Relaxed surfaces of Mo2O5 (I-4)

Miller indices refer to the conventional cell with roughly a = 15.5 Å, c = 3.8 Å. A slab's termination, or an adsorbate's site, needn't be the most stable one. Unless it was free, the lattice is the bulk crystal's, which may come from another functional.

A (110) slab with CO added as an adsorbate (CMo40O101), relaxed in RPBE with the first 72 atoms held:
142
Lattice="7.654 0 0 0 22.3464 0 0 0 25.7533" pbc="T T F"
O 1.915 22.191 5.705
O 5.742 22.191 5.705
O 3.815 3.952 6.214
O 7.642 3.952 6.214
O 1.9 8.238 6.293
O 5.727 8.238 6.293
O 1.912 15.565 6.332
O 5.739 15.565 6.332
Mo 3.817 22.093 6.304
Mo 7.644 22.093 6.304
O 3.824 20.318 6.807
O 7.651 20.318 6.807
O 1.912 18.284 7.522
O 5.739 18.284 7.522
O 3.815 6.69 7.6
O 7.642 6.69 7.6
Mo 1.902 7.303 7.69
Mo 5.729 7.303 7.69
Mo 3.817 4.58 7.787
Mo 7.644 4.58 7.787
O 1.918 11.888 7.807
O 5.745 11.888 7.807
Mo 3.824 18.708 7.761
Mo 7.651 18.708 7.761
O 0.002 0.532 7.928
O 3.829 0.532 7.928
O 1.902 5.174 7.928
O 5.729 5.174 7.928
Mo 1.92 16.015 7.959
Mo 5.747 16.015 7.959
O 0.001 16.624 8.085
O 3.828 16.624 8.085
O 3.819 3.088 8.818
O 7.646 3.088 8.818
O 1.917 14.411 8.819
O 5.744 14.411 8.819
O 1.901 8.385 9.167
O 5.728 8.385 9.167
Mo 1.917 12.512 9.359
Mo 5.744 12.512 9.359
O 0.001 19.466 9.367
O 3.828 19.466 9.367
Mo 0.001 1.304 9.704
Mo 3.828 1.304 9.704
O 0.003 12.74 10.043
O 3.83 12.74 10.043
O 1.92 16.93 10.118
O 5.747 16.93 10.118
O 3.824 5.518 10.162
O 7.651 5.518 10.162
O 1.913 1.559 10.259
O 5.74 1.559 10.259
O 1.915 10.781 10.308
O 5.742 10.781 10.308
O 0.003 21.918 10.476
O 3.83 21.918 10.476
Mo 1.905 9.092 10.975
Mo 5.732 9.092 10.975
Mo 3.824 20.215 11.186
Mo 7.651 20.215 11.186
O 1.917 20.154 11.341
O 5.744 20.154 11.341
O 0.018 15.278 11.415
O 3.845 15.278 11.415
O 0 9.119 11.537
O 3.827 9.119 11.537
Mo 2.868 5.587 11.627
Mo 6.695 5.587 11.627
Mo 1.003 16.76 11.627
Mo 4.83 16.76 11.627
O 1.925 4.036 11.714
O 5.752 4.036 11.714
O 1.921 7.132 11.539
O 5.756 7.139 11.543
O 0.001 2.059 11.704
O 3.828 2.057 11.716
O 0.018 18.243 11.836
O 3.847 18.244 11.835
O 1.912 13.354 11.874
O 5.75 13.354 11.871
Mo 3.824 13.286 12.039
Mo 7.651 13.305 12.048
Mo 1.903 2.071 12.271
Mo 5.735 2.07 12.271
O 0.003 11.605 12.774
O 3.83 11.625 12.802
O 1.91 0.379 12.923
O 5.746 0.378 12.923
O 1.913 9.628 13.015
O 5.742 9.63 13.017
O 0.001 5.652 13.09
O 3.83 5.664 13.091
O 1.929 16.603 13.127
O 5.74 16.601 13.136
O 0.002 20.769 13.213
O 3.829 20.785 13.207
Mo 0.002 9.877 13.549
Mo 3.829 9.885 13.64
O 7.651 14.086 13.836
O 3.826 14.071 13.859
Mo 1.918 21.006 13.896
Mo 5.742 21.004 13.897
O 1.882 2.747 14.085
O 5.75 2.745 14.086
O 7.648 8.08 14.441
O 1.94 19.119 14.444
O 5.72 19.119 14.448
O 3.82 8.069 14.461
O 0.006 16.944 15.154
O 3.829 16.905 15.239
O 1.891 5.944 15.275
O 5.745 5.943 15.266
O 0.007 10.672 15.318
Mo 1.935 17.524 15.324
Mo 5.737 17.52 15.326
Mo 3.821 6.509 15.391
Mo 7.647 6.559 15.429
O 3.833 10.582 15.395
Mo 7.648 14.884 15.422
O 1.91 21.649 15.44
O 5.751 21.649 15.44
Mo 3.822 14.764 15.491
Mo 1.894 3.822 15.562
Mo 5.739 3.822 15.561
O 3.817 4.405 15.572
O 7.644 4.445 15.668
O 1.922 15.283 15.671
O 5.726 15.281 15.676
O 3.824 13.247 16.444
O 0.005 13.28 16.365
Mo 0.005 11.522 16.919
O 1.882 17.99 16.944
O 5.777 17.983 16.947
O 1.917 2.89 16.961
O 5.715 2.894 16.962
O 3.824 6.958 17.017
O 7.639 7.151 17.013
Mo 3.827 11.324 17.108
O 1.761 11.455 17.611
O 5.903 11.454 17.605
C 3.839 9.642 18.252
O 3.853 8.879 19.122

A (110) slab with CO added as an adsorbate (CMo40O101), relaxed in RPBE with the first 72 atoms held:
142
Lattice="7.654 0 0 0 22.3464 0 0 0 25.7533" pbc="T T F"
O 1.915 22.191 5.705
O 5.742 22.191 5.705
O 3.815 3.952 6.214
O 7.642 3.952 6.214
O 1.9 8.238 6.293
O 5.727 8.238 6.293
O 1.912 15.565 6.332
O 5.739 15.565 6.332
Mo 3.817 22.093 6.304
Mo 7.644 22.093 6.304
O 3.824 20.318 6.807
O 7.651 20.318 6.807
O 1.912 18.284 7.522
O 5.739 18.284 7.522
O 3.815 6.69 7.6
O 7.642 6.69 7.6
Mo 1.902 7.303 7.69
Mo 5.729 7.303 7.69
Mo 3.817 4.58 7.787
Mo 7.644 4.58 7.787
O 1.918 11.888 7.807
O 5.745 11.888 7.807
Mo 3.824 18.708 7.761
Mo 7.651 18.708 7.761
O 0.002 0.532 7.928
O 3.829 0.532 7.928
O 1.902 5.174 7.928
O 5.729 5.174 7.928
Mo 1.92 16.015 7.959
Mo 5.747 16.015 7.959
O 0.001 16.624 8.085
O 3.828 16.624 8.085
O 3.819 3.088 8.818
O 7.646 3.088 8.818
O 1.917 14.411 8.819
O 5.744 14.411 8.819
O 1.901 8.385 9.167
O 5.728 8.385 9.167
Mo 1.917 12.512 9.359
Mo 5.744 12.512 9.359
O 0.001 19.466 9.367
O 3.828 19.466 9.367
Mo 0.001 1.304 9.704
Mo 3.828 1.304 9.704
O 0.003 12.74 10.043
O 3.83 12.74 10.043
O 1.92 16.93 10.118
O 5.747 16.93 10.118
O 3.824 5.518 10.162
O 7.651 5.518 10.162
O 1.913 1.559 10.259
O 5.74 1.559 10.259
O 1.915 10.781 10.308
O 5.742 10.781 10.308
O 0.003 21.918 10.476
O 3.83 21.918 10.476
Mo 1.905 9.092 10.975
Mo 5.732 9.092 10.975
Mo 3.824 20.215 11.186
Mo 7.651 20.215 11.186
O 1.917 20.154 11.341
O 5.744 20.154 11.341
O 0.018 15.278 11.415
O 3.845 15.278 11.415
O 0 9.119 11.537
O 3.827 9.119 11.537
Mo 2.868 5.587 11.627
Mo 6.695 5.587 11.627
Mo 1.003 16.76 11.627
Mo 4.83 16.76 11.627
O 1.925 4.036 11.714
O 5.752 4.036 11.714
O 1.924 7.134 11.541
O 5.751 7.136 11.541
O 3.831 2.055 11.716
O 7.651 2.058 11.713
O 0.023 18.244 11.838
O 3.849 18.246 11.847
O 1.9 13.347 11.892
O 5.759 13.341 11.863
Mo 3.818 13.312 12.074
Mo 1.904 2.099 12.273
Mo 5.732 2.066 12.282
Mo 7.644 13.378 12.289
O 3.83 11.588 12.771
O 1.911 0.401 12.94
O 7.652 11.616 12.871
O 5.746 0.383 12.951
O 1.92 9.616 12.986
O 5.74 9.611 12.983
O 3.821 5.653 13.094
O 7.65 5.65 13.095
O 1.927 16.583 13.131
O 5.769 16.578 13.11
O 0.008 20.779 13.215
O 3.825 20.784 13.212
Mo 0.006 9.836 13.541
Mo 3.835 9.869 13.531
O 3.819 14.014 13.836
O 0.002 14.106 13.918
Mo 5.744 20.966 13.897
Mo 1.918 21.056 13.885
O 1.901 2.786 14.087
O 5.73 2.783 14.087
O 3.822 8.077 14.418
O 7.65 8.074 14.4
O 1.923 19.125 14.431
O 5.748 19.077 14.393
O 0.049 16.932 15.133
O 3.804 16.867 15.088
Mo 1.932 17.524 15.226
O 1.908 5.983 15.334
O 5.725 5.983 15.331
O 0.016 10.562 15.331
O 3.853 10.611 15.312
Mo 5.759 17.454 15.268
O 5.733 21.588 15.449
O 1.924 21.66 15.446
Mo 3.818 6.589 15.452
Mo 7.645 6.579 15.454
Mo 3.83 14.764 15.485
Mo 1.905 3.862 15.569
Mo 5.729 3.86 15.565
O 3.817 4.474 15.654
O 7.644 4.48 15.656
O 5.682 15.299 15.709
O 1.991 15.022 15.751
Mo 0.034 14.891 15.868
O 3.89 13.137 16.421
O 0.022 13.097 16.514
Mo 3.894 11.372 16.948
O 1.976 17.898 16.878
O 5.711 17.955 16.878
O 1.9 2.924 16.964
O 5.73 2.922 16.96
O 3.818 7.215 17.025
O 7.642 7.223 17.017
Mo 0.049 11.35 16.962
O 1.952 11.289 17.508
O 5.772 11.202 17.571
C 0.032 15.502 17.808
O 0.029 15.748 18.939
